Relaxed surfaces of Li3PO4 (Pnma)

Miller indices refer to the conventional cell with roughly a = 10.4 Å, b = 6.1 Å, c = 4.9 Å. A slab's termination, or an adsorbate's site, needn't be the most stable one. Unless it was free, the lattice is the bulk crystal's, which may come from another functional.

A (210) slab (36 Li, 48 O and 12 P atoms), relaxed in r2SCAN:
96
Lattice="4.906 0 0 0 16.0471 0 0 0 25.177" pbc="T T F"
O 3.94 7.219 7.219
Li 0.936 7.464 7.172
O 3.419 15.243 7.219
Li 1.517 15.488 7.172
Li 3.391 1.059 7.439
Li 3.968 9.083 7.439
O 1.487 1.288 7.549
O 0.966 9.311 7.549
Li 0.906 4.611 8.102
O 3.957 4.853 8.121
Li 1.547 12.635 8.102
O 3.403 12.876 8.121
O 1.856 6.244 8.271
P 3.417 6.274 8.311
O 0.597 14.267 8.271
P 3.942 14.298 8.311
P 0.96 1.763 8.911
O 4.316 1.773 8.897
P 1.493 9.786 8.911
O 3.043 9.797 8.897
O 1.464 3.197 9.199
O 0.989 11.221 9.199
Li 3.434 3.436 9.284
Li 3.925 11.459 9.284
O 3.856 6.796 9.709
O 3.503 14.82 9.709
Li 0.973 6.908 9.912
Li 1.48 14.931 9.912
O 1.449 0.814 10.028
O 1.004 8.838 10.028
Li 3.471 0.656 10.237
Li 3.888 8.679 10.237
Li 1.481 3.972 11.02
Li 0.972 11.996 11.02
O 3.472 3.82 11.202
O 3.887 11.844 11.202
Li 3.417 5.757 11.275
Li 3.942 13.781 11.275
O 1.435 5.892 11.489
O 1.018 13.915 11.489
Li 1.495 1.206 11.918
Li 0.958 9.229 11.918
O 3.463 1.441 12.045
O 3.896 9.465 12.045
O 0.617 2.86 12.318
P 3.977 2.875 12.308
O 1.836 10.883 12.318
P 3.382 10.899 12.308
P 0.929 6.374 12.869
O 4.289 6.39 12.859
P 1.524 14.398 12.869
O 3.071 14.414 12.859
O 1.443 7.809 13.132
O 1.01 15.832 13.132
Li 3.948 0.02 13.259
Li 3.411 8.044 13.259
O 3.471 3.358 13.688
O 3.888 11.382 13.688
Li 1.489 3.492 13.902
Li 0.964 11.516 13.902
O 1.434 5.429 13.975
O 1.019 13.453 13.975
Li 3.425 5.277 14.157
Li 3.934 13.301 14.157
Li 1.018 0.57 14.94
Li 1.435 8.594 14.94
O 3.902 0.412 15.149
O 3.457 8.436 15.149
Li 3.933 2.342 15.265
Li 3.426 10.365 15.265
O 1.05 2.453 15.468
O 1.403 10.477 15.468
Li 1.472 5.814 15.893
Li 0.981 13.837 15.893
O 3.442 6.052 15.978
O 3.917 14.076 15.978
O 0.59 7.476 16.28
P 3.946 7.487 16.266
O 1.863 15.5 16.28
P 3.413 15.51 16.266
P 1.489 2.976 16.866
O 3.05 3.006 16.906
P 0.964 10.999 16.866
O 4.309 11.029 16.906
O 0.949 4.397 17.056
Li 4 4.638 17.075
O 1.504 12.42 17.056
Li 3.359 12.662 17.075
O 3.419 7.962 17.628
O 3.94 15.986 17.628
Li 0.938 0.167 17.738
Li 1.515 8.19 17.738
Li 3.97 1.786 18.005
O 0.966 2.031 17.958
Li 3.389 9.809 18.005
O 1.487 10.054 17.958

A (100) slab (12 Li, 16 O and 4 P atoms), relaxed in r2SCAN:
32
Lattice="4.906 0 0 0 6.0916 0 0 0 22.7065" pbc="T T F"
O 0.979 0.252 7.131
O 0.979 2.794 7.131
Li 4.013 0.055 7.199
Li 4.013 2.991 7.199
P 1.492 1.523 7.823
O 3.052 1.523 7.805
Li 1.069 4.569 7.904
O 3.848 4.569 8.199
O 1.025 1.523 9.305
Li 3.889 1.523 9.568
O 1.825 4.569 9.696
P 3.368 4.569 9.67
O 3.891 3.307 10.389
O 3.891 5.83 10.389
Li 0.956 3.052 10.453
Li 0.956 6.086 10.453
Li 3.409 0.006 12.254
O 1.438 0.261 12.317
O 1.438 2.784 12.317
Li 3.409 3.04 12.254
P 0.915 1.523 13.037
O 4.278 1.523 13.011
Li 1.436 4.569 13.139
O 3.478 4.569 13.401
O 1.395 1.523 14.508
Li 3.522 1.523 14.802
O 0.599 4.569 14.901
P 3.945 4.569 14.883
Li 1.56 3.1 15.508
Li 1.56 6.037 15.508
O 3.432 3.298 15.575
O 3.432 5.84 15.575

A (310) slab (48 Li, 64 O and 16 P atoms), relaxed in r2SCAN:
128
Lattice="4.906 0 0 0 21.0486 0 0 0 27.6014" pbc="T T F"
Li 3.397 16.569 7.096
O 3.415 14.697 7.241
Li 1.514 14.953 7.159
O 1.501 16.84 7.17
P 0.973 17.576 8.412
O 4.32 17.579 8.378
O 0.595 13.931 8.452
P 3.94 13.97 8.489
O 1.484 19.021 8.478
Li 1.543 12.294 8.601
O 3.4 12.538 8.575
Li 3.359 19.152 8.629
Li 0.932 7.022 8.721
Li 3.965 8.659 8.654
O 0.963 8.907 8.717
O 3.937 6.788 8.817
O 1.429 16.809 9.684
O 3.503 14.747 9.764
O 3.04 9.653 9.939
Li 1.472 14.9 9.936
Li 3.481 16.682 9.911
O 1.852 6.041 10.041
P 1.491 9.645 9.957
O 0.987 11.109 9.952
Li 3.92 11.363 9.988
Li 1.397 20.158 10.044
P 3.413 6.078 10.075
Li 0.903 4.405 10.197
O 3.953 4.647 10.172
Li 3.351 0.849 10.263
O 1.471 1.034 10.305
O 3.522 20.028 10.29
O 1.002 8.936 11.24
O 3.853 6.867 11.342
O 4.311 1.781 11.549
O 1.462 3.23 11.549
Li 0.971 7.018 11.519
Li 3.888 8.82 11.475
Li 3.94 14.017 11.496
Li 1.498 17.563 11.452
O 3.468 17.831 11.53
P 0.955 1.766 11.55
Li 3.433 3.49 11.594
Li 0.97 12.219 11.594
O 0.632 19.266 11.594
P 3.994 19.282 11.562
O 1.015 14.195 11.678
O 3.887 12.102 11.806
O 1.452 1.06 12.832
O 3.469 20.005 12.822
P 1.522 14.937 12.937
O 3.069 14.951 12.925
O 1.011 16.397 12.915
Li 0.957 9.68 13.025
Li 3.947 16.648 12.994
Li 1.505 20.19 13.025
Li 3.461 0.94 13.065
Li 3.414 6.149 13.083
O 3.892 9.934 13.103
O 1.833 11.381 13.086
P 3.379 11.393 13.076
Li 1.477 4.347 13.184
O 1.432 6.321 13.266
O 3.468 4.233 13.396
O 1.015 14.225 14.205
O 3.885 12.136 14.336
Li 3.93 14.111 14.417
P 0.926 7.065 14.525
O 4.286 7.077 14.515
O 1.439 8.523 14.499
Li 0.961 12.308 14.518
Li 1.008 17.518 14.536
Li 1.494 1.809 14.608
Li 3.41 8.778 14.577
Li 3.958 19.316 14.576
O 3.464 2.061 14.686
O 0.616 3.507 14.676
P 3.975 3.52 14.664
O 3.905 17.397 14.769
O 1.016 19.501 14.779
O 1.434 6.356 15.796
O 3.468 4.263 15.923
Li 3.423 6.239 16.008
Li 0.98 14.967 16.007
P 1.541 20.224 16.039
O 3.085 20.24 16.007
O 1.015 0.627 16.071
Li 3.951 0.894 16.15
Li 1.487 4.44 16.105
Li 1.435 9.638 16.127
Li 3.424 11.44 16.082
O 3.915 15.227 16.053
O 1.858 16.676 16.052
P 3.408 16.691 16.051
O 1.4 11.591 16.26
O 3.455 9.521 16.361
O 3.924 17.424 17.296
Li 0.897 17.608 17.338
O 1.069 19.478 17.311
O 1.5 13.81 17.43
Li 3.356 14.052 17.404
P 0.96 12.379 17.526
Li 1.467 7.095 17.614
O 3.44 7.348 17.649
P 3.944 8.812 17.645
O 4.305 12.417 17.56
Li 3.85 19.348 17.557
Li 1.028 1.776 17.69
Li 3.925 3.557 17.665
O 0.587 8.805 17.662
O 1.049 3.711 17.837
O 3.882 1.649 17.917
O 1.484 11.669 18.784
O 3.416 9.55 18.884
Li 1.512 9.799 18.948
Li 3.385 11.436 18.88
O 0.947 5.919 19.026
Li 3.996 6.163 19
Li 0.906 20.354 18.972
P 1.487 4.488 19.113
O 3.048 4.526 19.149
O 3.937 20.485 19.124
O 1.867 0.878 19.224
P 3.426 0.882 19.189
O 3.954 1.617 20.431
Li 3.967 3.504 20.442
O 0.962 3.761 20.36
Li 0.944 1.888 20.506

A (011) slab (36 Li, 48 O and 12 P atoms), relaxed in r2SCAN:
96
Lattice="7.8215 0 0 0 10.4441 0 0 0 25.887" pbc="T T F"
O 0.742 6.17 7.644
O 4.653 9.496 7.644
Li 4.951 0.862 7.675
Li 1.04 4.36 7.675
Li 2.357 6.979 8.121
Li 6.268 8.687 8.121
O 6.506 1.716 8.213
O 2.595 3.506 8.213
Li 2.116 1.715 8.515
Li 6.027 3.507 8.515
O 6.304 6.875 8.575
O 2.394 8.791 8.575
P 7.617 6.167 8.855
P 3.707 9.499 8.855
O 3.471 5.753 9.027
O 7.381 9.913 9.027
O 3.458 0.584 9.165
O 7.369 4.638 9.165
P 7.172 0.937 9.378
P 3.261 4.285 9.378
O 0.697 1.626 9.732
O 4.608 3.596 9.732
Li 4.828 6.889 9.786
Li 0.917 8.777 9.786
O 0.495 6.829 10.07
O 4.406 8.837 10.07
Li 4.508 1.751 10.367
Li 0.597 3.471 10.367
O 6.238 1.033 10.613
O 2.327 4.189 10.613
Li 2.086 0.792 10.892
Li 5.997 4.43 10.892
Li 1.852 5.987 11.182
Li 5.763 9.679 11.182
O 5.486 6.149 11.492
O 1.575 9.517 11.492
Li 7.229 6.939 11.724
Li 3.318 8.727 11.724
O 3.466 1.64 11.998
O 7.376 3.582 11.998
Li 6.865 1.735 12.247
Li 2.955 3.487 12.247
O 3.223 6.876 12.303
O 7.133 8.79 12.303
P 4.519 6.133 12.697
P 0.608 9.533 12.697
O 0.548 5.762 12.784
O 4.459 9.904 12.784
O 0.286 0.54 13.103
O 4.196 4.682 13.103
P 4.136 0.911 13.19
P 0.226 4.311 13.19
O 5.432 1.654 13.584
O 1.522 3.568 13.584
Li 1.79 6.957 13.64
Li 5.7 8.709 13.64
O 5.19 6.862 13.889
O 1.279 8.804 13.889
Li 1.426 1.717 14.163
Li 5.337 3.505 14.163
O 3.169 0.927 14.395
O 7.08 4.295 14.395
Li 6.803 0.765 14.705
Li 2.892 4.457 14.705
Li 6.569 6.014 14.995
Li 2.658 9.652 14.995
O 2.417 6.255 15.274
O 6.328 9.411 15.274
Li 4.147 6.973 15.52
Li 0.237 8.693 15.52
O 0.338 1.607 15.817
O 4.249 3.615 15.817
Li 3.827 1.667 16.1
Li 7.738 3.555 16.1
O 0.137 6.848 16.155
O 4.047 8.818 16.155
P 1.483 6.159 16.509
P 5.394 9.507 16.509
O 5.197 5.806 16.722
O 1.286 9.86 16.722
O 5.184 0.531 16.86
O 1.274 4.691 16.86
P 1.038 0.945 17.032
P 4.948 4.277 17.032
O 2.351 1.653 17.312
O 6.261 3.569 17.312
Li 6.539 6.937 17.372
Li 2.628 8.729 17.372
O 2.149 6.938 17.674
O 6.06 8.728 17.674
Li 6.298 1.757 17.766
Li 2.387 3.465 17.766
O 0.092 0.948 18.243
O 4.002 4.274 18.243
Li 3.704 6.084 18.212
Li 7.615 9.582 18.212
